Relaxed point defects in Ag5Ba2LaSe6 (C2/m)

Each is one defect in a periodic cell, named by the atoms that it adds and removes. Nearby atoms may have rearranged, and its site needn't be the most stable one. Unless it was free, the lattice is the bulk crystal's, which may come from another functional.

Se in place of one Ag atom (Ag19Ba8La4Se25, charge +3), relaxed in r2SCAN+rVV10:
56
Lattice="-7.1639 6.6258 -0.0486 0.6693 0 -11.471 -7.1639 -11.043 -0.0486" pbc="T T T"
Ag -6.492 -6.584 -11.509
Ag -6.483 -2.23 -11.498
Ag -8.414 -8.871 -11.18
Ag -8.451 -4.411 -11.144
Ag -1.296 -2.206 -11.124
Ag -8.378 0.023 -11.131
Se -11.335 -4.427 -10.491
Se -4.217 -6.615 -10.424
Se -4.2 -2.231 -10.386
Se -4.167 2.176 -10.417
Se -13.415 -4.444 -8.853
Se -7.637 -8.838 -8.682
Se -7.656 4.411 -8.677
Ag -6.227 -6.526 -8.613
Se -7.843 -4.427 -8.598
Ag -6.3 -2.214 -8.609
Se -7.773 0.057 -8.589
Ag -6.191 2.158 -8.613
Ba -10.176 -6.718 -8.275
Ba -10.129 -2.092 -8.279
Ba -3.138 -4.446 -8.189
Ba -3.174 -0.027 -8.194
Se -12.15 -4.409 -6.766
Se -4.871 -6.639 -6.329
Se -4.867 -2.212 -6.34
Se -4.842 2.22 -6.325
La -6.857 -4.4 -5.754
La -6.909 -8.721 -5.688
La -6.848 -0.013 -5.744
La -6.888 4.303 -5.683
Se -8.904 -6.607 -5.204
Se -8.893 -2.228 -5.188
Se -1.648 -0.009 -5.238
Se -8.854 2.206 -5.198
Ba -3.473 -2.217 -3.28
Ba -10.604 0.021 -3.311
Ba -3.449 2.183 -3.284
Ba -10.504 -4.402 -3.246
Se -5.869 -8.876 -2.959
Ag -0.247 -0.015 -3.038
Se -5.836 4.456 -2.963
Ag -7.407 -6.645 -2.94
Se -5.917 -4.434 -2.93
Ag -7.415 -2.208 -2.93
Se -5.903 -0.004 -2.91
Ag -7.397 2.232 -2.932
Se -9.456 -6.639 -1.09
Se -9.469 -2.197 -1.068
Se -2.203 -0.008 -1.091
Se -9.417 2.22 -1.118
Ag -12.351 -2.128 -0.485
Ag -14.161 -4.448 -0.368
Ag -5.198 -4.401 -0.422
Ag -5.237 -0.049 -0.386
Ag -5.149 4.322 -0.444
Ag -7.125 2.196 -0.048

Se in place of one Ag atom (Ag19Ba8La4Se25, charge +1), relaxed in r2SCAN+rVV10:
56
Lattice="-7.1639 6.6258 -0.0486 0.6693 0 -11.471 -7.1639 -11.043 -0.0486" pbc="T T T"
Ag 0.597 -0.008 -11.444
Se -8.156 -4.433 -11.176
Ag -8.389 -0.021 -11.162
Ag -8.445 -8.815 -11.144
Ag -1.296 -2.22 -11.132
Se -4.164 -6.662 -10.427
Se -11.477 -4.424 -10.443
Se -4.185 -2.198 -10.399
Se -4.218 2.228 -10.438
Ag -13.518 -4.395 -8.665
Se -7.851 -8.783 -8.596
Ag -6.234 -6.665 -8.628
Se -7.762 -4.434 -8.622
Ag -6.249 -2.192 -8.609
Se -7.815 -0.026 -8.614
Ag -6.304 2.201 -8.649
Se -7.827 4.415 -8.619
Ba -10.31 -6.624 -8.26
Ba -10.274 -2.227 -8.255
Ba -3.073 -4.426 -8.203
Ba -3.082 0.014 -8.207
Se -4.851 -6.633 -6.351
Se -12.05 -4.407 -6.414
Se -4.871 2.215 -6.371
Se -4.845 -2.214 -6.345
La -6.864 -8.83 -5.777
La -6.84 -0.003 -5.789
La -6.87 4.414 -5.796
La -6.801 -4.418 -5.713
Se -8.831 -6.604 -5.212
Se -8.821 -2.235 -5.22
Se -1.667 0.002 -5.16
Se -8.828 2.195 -5.221
Ba -10.634 -4.419 -3.429
Ba -10.578 0.012 -3.392
Ba -3.459 2.195 -3.355
Ba -3.396 -2.213 -3.302
Se -5.853 -8.821 -2.958
Ag -7.391 -6.629 -2.962
Ag -7.394 -2.22 -2.96
Se -5.866 -0.026 -2.967
Ag -7.381 2.196 -2.967
Se -5.862 4.405 -2.968
Se -5.859 -4.424 -2.927
Ag -0.216 0.003 -2.892
Se -9.431 2.167 -1.156
Se -9.404 -6.565 -1.131
Se -9.403 -2.269 -1.13
Se -2.304 0.046 -1.116
Ag -12.382 -2.273 -0.466
Ag -5.164 -4.418 -0.38
Ag -5.201 0.015 -0.427
Ag -5.233 4.459 -0.42
Ag -7.081 -6.695 -0.084
Ag -7.086 -2.169 -0.075
Ag -7.152 2.224 -0.075

Se in place of one Ba atom (Ag20Ba7La4Se25, charge +2), loosely relaxed in r2SCAN+rVV10:
56
Lattice="-7.1639 6.6258 -0.0486 0.6693 0 -11.471 -7.1639 -11.043 -0.0486" pbc="T T T"
Ag -6.508 -2.236 -11.499
Ag -8.375 -4.453 -11.152
Ag -8.376 -0.069 -11.204
Ag -8.362 -8.879 -11.111
Ag -1.302 -2.184 -11.061
Se -4.219 -6.661 -10.462
Se -4.217 2.244 -10.472
Se -4.219 -2.208 -10.419
Se -11.412 -4.412 -10.337
Ag -13.488 -4.448 -8.78
Se -7.775 -8.857 -8.582
Ag -6.239 -6.622 -8.635
Se -7.777 -4.42 -8.597
Ag -6.287 -2.183 -8.604
Se -7.765 0.071 -8.63
Ag -6.216 2.24 -8.628
Se -7.826 4.408 -8.58
Ba -10.157 -6.676 -8.27
Ba -3.124 -4.426 -8.209
Ba -10.137 -2.14 -8.25
Ba -3.127 -0.001 -8.211
Se -11.992 -4.42 -6.486
Se -4.852 -6.638 -6.327
Se -4.834 -2.217 -6.341
Se -4.834 2.242 -6.329
La -6.872 -8.76 -5.829
La -6.861 -4.405 -5.758
La -6.808 -0.023 -5.793
La -6.875 4.357 -5.846
Se -8.813 -6.664 -5.182
Se -8.83 -2.206 -5.194
Se -1.614 -0.006 -5.179
Se -8.773 2.228 -5.158
Se -11.253 -4.399 -3.831
Ba -3.432 -2.232 -3.298
Ba -10.552 -0.055 -3.348
Ba -3.369 2.233 -3.289
Se -12.68 -2.636 -3.075
Se -5.781 -4.443 -2.959
Ag -7.343 -2.237 -2.964
Se -5.785 0.001 -2.967
Se -5.501 4.792 -3.047
Ag -7.776 -6.04 -2.858
Ag -0.42 -0.052 -2.876
Ag -7.504 1.921 -2.864
Se -9.41 -2.293 -1.193
Se -9.448 2.223 -1.091
Se -9.48 -6.682 -1.037
Se -2.273 -0.007 -1.047
Ag -12.162 -2.236 -0.476
Ag -5.278 -4.422 -0.383
Ag -5.327 -0.001 -0.378
Ag -5.128 4.469 -0.424
Ag -14.256 -4.411 -0.178
Ag -7.131 -6.74 -0.107
Ag -7.155 2.311 -0.061

Se in place of one Ba atom (Ag20Ba7La4Se25, charge -2), loosely relaxed in r2SCAN+rVV10:
56
Lattice="-7.1639 6.6258 -0.0486 0.6693 0 -11.471 -7.1639 -11.043 -0.0486" pbc="T T T"
Ag -6.545 -6.639 -11.306
Ag -8.489 -0.048 -11.195
Ag -8.377 -4.326 -11.145
Ag -1.378 -2.231 -11.121
Ag -8.367 -8.961 -11.002
Se -11.451 -4.315 -10.549
Se -4.318 2.135 -10.478
Se -4.254 -2.211 -10.372
Se -4.225 -6.597 -10.315
Ag -13.472 -4.381 -8.692
Ag -6.33 2.246 -8.655
Ba -10.33 -6.592 -8.62
Se -7.824 -4.389 -8.557
Ag -6.341 -2.163 -8.596
Se -7.851 0.056 -8.624
Se -7.864 4.447 -8.619
Ag -6.31 -6.622 -8.489
Se -7.865 -8.815 -8.428
Ba -10.214 -2.206 -8.232
Ba -3.122 0.015 -8.173
Ba -3.135 -4.391 -8.135
Se -11.936 -4.511 -6.524
Se -4.848 2.262 -6.417
Se -4.855 -6.595 -6.282
Se -4.891 -2.22 -6.331
Se -8.806 -6.965 -5.819
La -6.807 0.038 -5.797
La -6.789 4.424 -5.786
La -6.588 -8.994 -5.697
La -7.037 -4.423 -5.63
Se -8.78 -2.021 -5.246
Se -1.62 0.002 -5.178
Se -8.82 2.23 -5.226
Se -9.403 -5.459 -4.08
Ba -3.372 -2.151 -3.345
Ba -10.593 -0.081 -3.346
Ba -3.285 2.457 -3.304
Ag -7.344 -2.106 -2.969
Se -5.757 0.108 -3.018
Ag -7.383 2.27 -2.966
Se -5.885 4.444 -2.989
Se -6.076 -8.678 -2.86
Se -5.733 -4.297 -2.933
Ag -0.217 0.017 -2.894
Ag -7.404 -6.418 -2.637
Se -9.418 -2.233 -1.204
Se -9.5 2.201 -1.189
Se -2.325 0.026 -1.114
Se -9.561 -6.694 -0.712
Ag -12.406 -2.116 -0.464
Ag -5.241 -0.054 -0.473
Ag -5.285 4.425 -0.468
Ag -5.314 -4.452 -0.365
Ag -7.172 -2.155 -0.055
Ag -7.248 2.197 -0.086
Ag -0.06 -0.059 -0.014

Se in place of one Ba atom (Ag20Ba7La4Se25, charge -4), loosely relaxed in r2SCAN+rVV10:
56
Lattice="-7.1639 6.6258 -0.0486 0.6693 0 -11.471 -7.1639 -11.043 -0.0486" pbc="T T T"
Ag -6.516 -1.97 -11.494
Ag -6.587 -6.739 -11.36
Ag -8.208 -4.307 -11.263
Ag -8.319 -9.1 -11.131
Ag -1.434 -2.188 -11.12
Ag -8.564 0.183 -11.073
Se -11.441 -4.391 -10.555
Se -4.278 -6.551 -10.367
Se -4.261 -2.243 -10.367
Se -4.356 2.067 -10.391
Ag -13.375 -4.598 -8.692
Se -7.674 -8.999 -8.647
Ba -10.159 -6.694 -8.587
Ag -6.366 -2.143 -8.57
Ag -6.336 2.194 -8.587
Se -7.902 4.363 -8.617
Ag -6.351 -6.634 -8.496
Se -7.835 -4.373 -8.543
Se -7.907 0.05 -8.542
Ba -10.264 -2.216 -8.301
Ba -3.081 -0.007 -8.163
Ba -3.221 -4.424 -8.09
Se -11.856 -4.57 -6.509
Se -4.793 2.237 -6.39
Se -4.857 -6.595 -6.297
Se -4.893 -2.212 -6.338
La -6.629 -8.956 -5.812
Se -8.754 -7.106 -5.841
La -6.74 4.408 -5.8
La -6.775 0.027 -5.744
La -7.29 -4.579 -5.488
Se -8.826 -1.973 -5.343
Se -1.584 -0.016 -5.225
Se -8.796 2.248 -5.232
Ba -3.343 -2.105 -3.425
Ba -10.527 -0.085 -3.363
Se -9.208 -4.915 -3.318
Ba -3.118 2.841 -3.274
Se -5.523 -4.329 -3.021
Se -5.873 -0.021 -2.951
Ag -0.16 0.053 -2.961
Ag -7.332 2.218 -2.969
Se -5.896 4.447 -2.983
Se -5.961 -8.717 -2.912
Ag -7.683 -2.576 -2.858
Ag -7.285 -6.522 -2.734
Se -2.303 0.019 -1.249
Se -9.465 2.288 -1.231
Se -9.523 -2.027 -0.942
Ag -12.437 -2.182 -0.459
Ag -5.122 -0.045 -0.484
Ag -5.311 4.335 -0.45
Se -9.701 -6.746 -0.382
Ag -5.583 -4.412 -0.429
Ag -7.245 2.206 -0.066
Ag -7.212 6.446 -0.104

Se in place of one Ba atom (Ag20Ba7La4Se25, charge +1, atomic moments summing to 0.7 μB), loosely relaxed in r2SCAN+rVV10:
56
Lattice="-7.1639 6.6258 -0.0486 0.6693 0 -11.471 -7.1639 -11.043 -0.0486" pbc="T T T"
Ag -6.499 -2.215 -11.507
Ag -6.515 2.237 -11.509
Ag -8.362 -8.871 -11.151
Ag -8.409 -0.068 -11.181
Ag -8.394 -4.416 -11.15
Ag -1.3 -2.2 -11.101
Se -11.395 -4.424 -10.455
Se -4.228 -6.64 -10.433
Se -4.22 -2.22 -10.41
Se -4.235 2.21 -10.441
Ag -13.45 -4.43 -8.764
Se -7.794 -8.846 -8.614
Ag -6.26 -6.629 -8.622
Se -7.78 -4.416 -8.598
Ag -6.291 -2.183 -8.607
Se -7.787 0.053 -8.62
Ag -6.25 2.23 -8.615
Se -7.83 4.41 -8.617
Ba -10.175 -6.638 -8.286
Ba -10.165 -2.18 -8.257
Ba -3.104 -4.428 -8.202
Ba -3.108 -0.001 -8.227
Se -11.989 -4.433 -6.557
Se -4.827 -2.218 -6.352
Se -4.837 -6.63 -6.337
Se -4.818 2.247 -6.348
La -6.801 -8.843 -5.876
La -6.817 4.429 -5.887
La -6.877 -4.409 -5.756
La -6.797 -0.01 -5.798
Se -8.733 -6.714 -5.194
Se -8.778 -2.174 -5.217
Se -1.626 -0.005 -5.207
Se -8.734 2.252 -5.167
Se -11.218 -4.437 -3.402
Ba -10.541 -0.071 -3.376
Ba -3.402 -2.223 -3.326
Ba -3.342 2.256 -3.32
Se -5.771 -4.432 -2.967
Se -12.704 -2.62 -3.029
Ag -7.338 -2.215 -2.958
Se -5.752 0.016 -2.983
Se -5.555 4.762 -2.99
Ag -7.765 -6.05 -2.852
Ag -0.434 -0.014 -2.902
Ag -7.495 1.912 -2.864
Se -9.403 -2.256 -1.189
Se -2.305 -0.006 -1.074
Se -9.46 2.21 -1.117
Se -9.493 -6.661 -1.034
Ag -12.248 -2.19 -0.465
Ag -5.276 -4.423 -0.391
Ag -5.29 -0.016 -0.393
Ag -5.21 4.394 -0.404
Ag -7.151 -6.691 -0.084
Ag -7.141 6.609 -0.109

Se in place of one Ba atom (Ag20Ba7La4Se25, charge -1, atomic moments summing to 0.7 μB), loosely relaxed in r2SCAN+rVV10:
56
Lattice="-7.1639 6.6258 -0.0486 0.6693 0 -11.471 -7.1639 -11.043 -0.0486" pbc="T T T"
Ag -6.566 -6.68 -11.267
Ag -8.43 -4.371 -11.162
Ag -8.479 -0.068 -11.216
Ag -1.355 -2.233 -11.118
Ag -8.396 -8.948 -11.015
Se -11.436 -4.348 -10.508
Se -4.268 2.17 -10.483
Se -4.26 -2.222 -10.398
Se -4.235 -6.602 -10.335
Ag -13.453 -4.356 -8.656
Se -7.82 0.053 -8.653
Ag -6.318 2.264 -8.666
Se -7.849 -4.405 -8.575
Ag -6.332 -2.187 -8.605
Se -7.84 4.47 -8.616
Se -7.858 -8.798 -8.451
Ba -10.346 -6.61 -8.507
Ag -6.304 -6.603 -8.468
Ba -10.216 -2.176 -8.255
Ba -3.107 -4.397 -8.167
Ba -3.119 0.013 -8.194
Se -11.917 -4.482 -6.469
Se -4.828 2.266 -6.42
Se -4.844 -6.585 -6.288
Se -4.89 -2.23 -6.339
La -6.813 0.059 -5.818
La -6.808 4.415 -5.767
La -6.599 -8.957 -5.694
La -6.994 -4.403 -5.673
Se -8.839 -6.881 -5.636
Se -8.784 -2.035 -5.275
Se -1.627 0.025 -5.18
Se -8.832 2.226 -5.228
Se -9.452 -5.315 -3.988
Ba -3.36 -2.172 -3.332
Ba -10.581 -0.076 -3.346
Ba -3.394 2.361 -3.328
Se -5.751 -4.339 -2.959
Ag -7.366 -2.157 -2.986
Se -5.791 0.063 -3.014
Ag -7.392 2.249 -2.97
Se -5.909 4.445 -2.972
Se -6.068 -8.652 -2.858
Ag -0.209 0.044 -2.898
Ag -7.433 -6.392 -2.628
Se -9.432 -2.272 -1.223
Se -9.49 2.193 -1.173
Se -2.312 0.027 -1.109
Se -9.502 -6.708 -0.9
Ag -12.363 -2.153 -0.466
Ag -5.244 -0.047 -0.461
Ag -5.234 4.439 -0.466
Ag -5.324 -4.466 -0.382
Ag -7.19 -2.18 -0.062
Ag -7.214 2.205 -0.095
Ag -0.043 -0.054 -0.007

Se in place of one Ba atom (Ag20Ba7La4Se25, charge -3, atomic moments summing to 0.6 μB), loosely relaxed in r2SCAN+rVV10:
56
Lattice="-7.1639 6.6258 -0.0486 0.6693 0 -11.471 -7.1639 -11.043 -0.0486" pbc="T T T"
Ag -6.513 -2.013 -11.513
Ag -6.554 -6.769 -11.373
Ag -8.186 -4.353 -11.196
Ag -8.378 -9.047 -11.065
Ag -1.391 -2.238 -11.109
Ag -8.544 0.055 -11.127
Se -11.442 -4.375 -10.52
Se -4.256 -2.223 -10.38
Se -4.338 2.107 -10.414
Se -4.247 -6.589 -10.35
Ag -13.416 -4.488 -8.666
Se -7.765 -8.912 -8.559
Ba -10.22 -6.639 -8.562
Ag -6.337 -2.146 -8.583
Se -7.874 0.044 -8.577
Ag -6.346 2.223 -8.617
Se -7.888 4.409 -8.607
Ag -6.331 -6.632 -8.511
Se -7.816 -4.375 -8.549
Ba -10.249 -2.222 -8.241
Ba -3.094 0.007 -8.166
Ba -3.167 -4.411 -8.112
Se -11.909 -4.504 -6.478
Se -4.814 2.264 -6.414
Se -4.857 -6.604 -6.296
Se -4.879 -2.213 -6.334
La -6.656 -8.949 -5.761
La -6.759 0.05 -5.756
La -6.757 4.444 -5.782
Se -8.785 -6.992 -5.749
La -7.107 -4.493 -5.586
Se -8.765 -1.972 -5.287
Se -1.62 0.016 -5.184
Se -8.796 2.239 -5.23
Se -9.31 -5.106 -3.665
Ba -3.344 -2.134 -3.379
Ba -10.547 -0.08 -3.364
Ba -3.254 2.588 -3.284
Se -5.607 -4.314 -2.953
Se -5.766 0.076 -2.993
Ag -7.361 2.231 -2.962
Se -5.904 4.447 -2.966
Se -5.974 -8.722 -2.885
Ag -7.627 -2.55 -2.915
Ag -0.19 0.043 -2.914
Ag -7.346 -6.545 -2.748
Se -2.304 -0.004 -1.165
Se -9.482 2.223 -1.203
Se -9.483 -2.169 -1.063
Se -9.636 -6.721 -0.557
Ag -12.395 -2.188 -0.451
Ag -5.157 -0.038 -0.484
Ag -5.551 -4.432 -0.355
Ag -5.294 4.376 -0.441
Ag -7.238 2.18 -0.078
Ag -7.215 6.505 -0.056

Se in place of one La atom (Ag20Ba8La3Se25, charge +1), loosely relaxed in r2SCAN+rVV10:
56
Lattice="-7.1639 6.6258 -0.0486 0.6693 0 -11.471 -7.1639 -11.043 -0.0486" pbc="T T T"
Ag -6.522 -2.198 -11.518
Ag -8.439 -4.397 -11.157
Ag -8.436 0.007 -11.15
Ag -8.363 -8.834 -11.09
Ag -1.263 -2.222 -11.107
Se -4.219 -6.641 -10.468
Se -11.37 -4.407 -10.514
Se -4.236 -2.207 -10.428
Se -4.176 2.192 -10.421
Ag -6.253 -6.557 -8.654
Ag -13.385 -4.47 -8.691
Se -7.814 -4.393 -8.608
Ag -6.27 -2.19 -8.61
Se -7.817 0.003 -8.605
Ag -6.269 2.196 -8.634
Se -7.793 4.419 -8.612
Se -7.713 -8.838 -8.41
Ba -10.218 -6.636 -8.299
Ba -10.281 -2.205 -8.258
Ba -3.071 -4.422 -8.246
Ba -3.066 0.007 -8.206
Se -4.841 2.244 -6.363
Se -5.02 -6.859 -6.283
Se -12.16 -4.2 -6.296
Se -4.817 -2.214 -6.344
Se -6.821 -8.828 -5.789
La -6.818 -4.434 -5.798
La -6.823 0.012 -5.797
La -6.828 4.42 -5.783
Se -8.662 -6.84 -5.327
Se -8.805 -2.243 -5.215
Se -1.473 0.211 -5.243
Se -8.843 2.21 -5.238
Ba -10.594 0.004 -3.37
Ba -10.602 -4.419 -3.324
Ba -3.411 -2.208 -3.289
Ba -3.377 2.211 -3.327
Se -5.939 -8.832 -3.171
Se -5.86 -4.416 -2.97
Se -5.841 -0.005 -2.978
Ag -7.385 2.193 -2.973
Se -5.841 4.393 -2.97
Ag -7.427 -6.575 -2.935
Ag -7.386 -2.199 -2.941
Ag -0.233 -0.064 -2.872
Se -9.48 -2.193 -1.158
Se -9.418 2.21 -1.152
Se -9.444 -6.637 -1.115
Se -2.27 0.02 -1.061
Ag -12.453 -2.206 -0.534
Ag -5.228 -4.4 -0.427
Ag -5.216 -0.006 -0.434
Ag -5.214 4.395 -0.423
Ag -7.167 -6.622 -0.054
Ag -14.317 -4.419 -0.102
Ag -7.133 2.198 -0.061

Se in place of one La atom (Ag20Ba8La3Se25, charge -1), relaxed in r2SCAN+rVV10:
56
Lattice="-7.1639 6.6258 -0.0486 0.6693 0 -11.471 -7.1639 -11.043 -0.0486" pbc="T T T"
Ag -6.478 -2.179 -11.492
Ag -6.482 2.153 -11.508
Ag -8.575 -8.812 -11.174
Ag -8.37 -4.442 -11.148
Ag -1.201 -2.22 -11.113
Ag -8.46 -0.026 -11.125
Se -11.321 -4.438 -10.473
Se -4.18 -6.614 -10.438
Se -4.209 -2.198 -10.381
Se -4.225 2.184 -10.36
Se -7.313 -8.772 -8.846
Ag -6.165 -6.31 -8.628
Ag -13.304 -4.582 -8.631
Se -7.917 -4.343 -8.561
Ag -6.289 -2.212 -8.598
Se -7.86 -0.033 -8.572
Ag -6.348 2.179 -8.59
Se -7.825 4.436 -8.59
Ba -10.224 -6.669 -8.253
Ba -3.054 -4.408 -8.189
Ba -3.073 0.017 -8.157
Ba -10.507 -2.198 -8.089
Se -8.149 -8.855 -6.52
Se -4.795 -6.443 -6.358
Se -11.901 -4.612 -6.392
Se -4.835 -2.175 -6.348
Se -4.872 2.166 -6.344
La -6.775 -4.42 -5.789
La -6.866 -0.008 -5.761
La -6.774 4.434 -5.757
Se -8.782 -6.692 -5.251
Se -8.832 -2.232 -5.181
Se -8.813 2.208 -5.173
Se -1.716 -0.14 -5.091
Ba -10.689 -4.366 -3.366
Ba -10.659 -0.04 -3.375
Ba -3.436 -2.262 -3.271
Ba -3.363 2.175 -3.33
Ag -7.343 -6.674 -3.023
Se -5.871 -8.847 -2.909
Se -5.878 -4.432 -2.929
Ag -7.368 -2.195 -2.937
Se -5.818 -0.011 -2.947
Ag -0.15 0.008 -2.943
Ag -7.373 2.174 -2.929
Se -5.833 4.369 -2.92
Se -9.418 -6.607 -1.208
Se -9.401 -2.217 -1.146
Se -2.243 -0.012 -1.094
Se -9.431 2.19 -1.13
Ag -12.345 -2.211 -0.475
Ag -5.254 -4.399 -0.386
Ag -5.161 -0.009 -0.413
Ag -5.228 4.402 -0.378
Ag -7.14 -6.674 -0.086
Ag -14.287 -4.372 -0.1

Se in place of one La atom (Ag20Ba8La3Se25, charge -3), relaxed in r2SCAN+rVV10:
56
Lattice="-7.1639 6.6258 -0.0486 0.6693 0 -11.471 -7.1639 -11.043 -0.0486" pbc="T T T"
Ag -6.525 -2.081 -11.509
Ag -8.505 -8.815 -11.182
Ag -8.334 -4.434 -11.208
Ag -1.128 -2.223 -11.2
Ag -8.633 -0.031 -11.122
Se -11.374 -4.511 -10.385
Se -4.242 -2.185 -10.424
Se -4.292 2.201 -10.409
Se -4.279 -6.54 -10.325
Se -7.791 -8.863 -8.709
Ag -13.495 -4.438 -8.666
Se -7.843 4.386 -8.651
Ag -6.401 -6.631 -8.564
Se -7.848 -4.346 -8.629
Ag -6.288 -2.168 -8.618
Se -7.863 0.003 -8.602
Ag -6.314 2.178 -8.615
Ba -10.115 -6.701 -8.258
Ba -3.086 -4.358 -8.23
Ba -10.348 -2.203 -8.194
Ba -2.996 0.036 -8.191
Se -4.795 -6.276 -6.383
Se -11.974 -4.745 -6.439
Se -4.85 -2.171 -6.377
Se -4.831 2.201 -6.386
Se -12.423 -2.247 -5.981
La -6.937 -4.401 -5.771
La -6.821 0.016 -5.784
La -6.931 4.386 -5.772
Se -8.911 -6.442 -5.204
Se -8.788 -2.126 -5.18
Se -1.731 -0.174 -5.163
Se -8.863 2.133 -5.189
Ba -3.147 2.228 -3.479
Ba -10.787 -4.311 -3.446
Ba -10.823 -0.128 -3.443
Ba -3.422 -2.238 -3.316
Ag -7.422 -6.594 -3.042
Ag -0.173 -0.044 -3.022
Se -5.763 0.056 -2.996
Se -5.824 4.333 -2.991
Se -5.877 -4.39 -2.946
Ag -7.328 -2.115 -2.934
Ag -7.414 2.175 -2.947
Se -6.106 -8.827 -2.505
Se -9.532 -6.582 -1.19
Se -9.437 -2.206 -1.192
Se -9.491 2.156 -1.177
Se -2.293 -0.027 -1.141
Ag -5.095 0.018 -0.456
Ag -5.414 -4.409 -0.375
Ag -5.34 4.415 -0.423
Ag -12.328 -2.221 -0.187
Ag -7.145 -10.953 -0.092
Ag -7.193 -6.737 -0.116
Ag -7.215 2.078 -0.066

Se in place of one La atom (Ag20Ba8La3Se25, charge -5), relaxed in r2SCAN+rVV10:
56
Lattice="-7.1639 6.6258 -0.0486 0.6693 0 -11.471 -7.1639 -11.043 -0.0486" pbc="T T T"
Ag -6.409 -2.047 -11.5
Ag -6.335 6.421 -11.484
Ag -6.485 -6.523 -11.392
Ag -1.879 2.187 -11.413
Ag -8.342 -4.378 -11.157
Ag -1.143 -2.249 -11.063
Ag -8.509 0.003 -11.071
Se -11.073 -4.524 -10.599
Se -4.037 -6.514 -10.464
Se -4.152 -2.134 -10.378
Se -4.294 2.146 -10.178
Se -6.835 -8.905 -9.965
Se -7.811 -4.402 -8.582
Ag -6.251 -2.244 -8.605
Se -7.775 4.472 -8.57
Se -7.877 -0.092 -8.525
Ag -6.476 2.162 -8.534
Ba -10.231 -6.608 -8.15
Ba -3.082 -4.412 -8.194
Ba -10.623 -2.238 -8.204
Ag -6.749 -7.015 -8.033
Ba -3.006 0.022 -8.019
Ag -6.734 -10.601 -7.913
Se -8.381 -8.794 -6.833
Se -4.769 -6.422 -6.382
Se -11.956 -4.571 -6.372
Se -4.83 -2.177 -6.334
Se -4.914 2.119 -6.332
La -6.842 -4.405 -5.778
La -6.859 -0.032 -5.72
La -6.763 4.383 -5.723
Se -8.881 -2.135 -5.155
Se -8.848 2.114 -5.152
Se -9.017 -6.037 -5.051
Se -1.759 -0.545 -4.981
Ba -2.759 2.221 -3.78
Ba -10.733 -0.041 -3.356
Ba -10.748 -4.308 -3.165
Ba -3.462 -2.321 -3.182
Ag -7.306 -6.6 -3.069
Se -5.967 -8.835 -2.985
Ag -7.312 -2.092 -2.966
Se -5.696 0.051 -2.958
Ag -7.35 2.169 -2.952
Se -5.641 4.213 -2.959
Se -5.856 -4.38 -2.908
Ag -0.02 -0.162 -2.949
Se -9.345 -6.583 -1.281
Se -9.308 -2.134 -1.173
Se -2.152 -0.137 -1.188
Se -9.352 2.188 -1.148
Ag -12.654 -2.21 -0.457
Ag -4.93 0.104 -0.451
Ag -5.076 4.269 -0.387
Ag -5.333 -4.352 -0.331
Ag -7.092 2.108 -0.048

Se in place of one La atom (Ag20Ba8La3Se25, charge -2, atomic moments summing to 0.7 μB), relaxed in r2SCAN+rVV10:
56
Lattice="-7.1639 6.6258 -0.0486 0.6693 0 -11.471 -7.1639 -11.043 -0.0486" pbc="T T T"
Ag -6.468 -2.165 -11.483
Ag -6.458 2.139 -11.489
Ag -8.637 -8.834 -11.248
Ag -8.37 -4.43 -11.134
Ag -1.188 -2.231 -11.1
Ag -8.457 -0.03 -11.1
Se -11.291 -4.447 -10.495
Se -4.164 -6.599 -10.44
Se -4.208 -2.185 -10.353
Se -4.217 2.179 -10.295
Se -7.106 -8.833 -9.125
Ag -13.288 -4.69 -8.663
Ag -6.188 -6.283 -8.632
Ag -6.297 -2.203 -8.585
Ag -6.352 2.141 -8.56
Se -7.844 4.387 -8.577
Se -7.937 -4.322 -8.548
Se -7.892 -0.042 -8.543
Ba -10.223 -6.649 -8.159
Ba -3.085 -4.416 -8.157
Ba -10.556 -2.194 -8.074
Ba -3.036 0.025 -8.078
Se -8.053 -8.776 -6.956
Se -4.821 -6.438 -6.356
Se -11.981 -4.57 -6.388
Se -4.861 -2.189 -6.334
Se -4.881 2.168 -6.318
La -6.853 -4.45 -5.748
La -6.856 -0.012 -5.738
La -6.814 4.444 -5.725
Se -8.855 -2.188 -5.164
Se -8.827 2.174 -5.153
Se -8.922 -6.468 -5.122
Se -1.764 -0.238 -5.051
Ba -10.69 -0.039 -3.37
Ba -3.237 2.188 -3.407
Ba -10.691 -4.368 -3.349
Ba -3.44 -2.274 -3.256
Ag -7.354 -6.664 -3.02
Ag -0.137 -0.02 -2.969
Se -5.905 -8.842 -2.903
Se -5.877 -4.418 -2.906
Ag -7.356 -2.171 -2.936
Se -5.789 0.004 -2.932
Ag -7.365 2.17 -2.919
Se -5.802 4.338 -2.912
Se -9.432 -6.595 -1.176
Se -9.39 -2.206 -1.144
Se -2.242 -0.051 -1.105
Se -9.41 2.175 -1.116
Ag -12.354 -2.209 -0.475
Ag -5.234 -4.373 -0.372
Ag -5.129 0.009 -0.398
Ag -5.206 4.36 -0.369
Ag -7.126 -6.636 -0.105
Ag -14.26 -4.422 -0.145
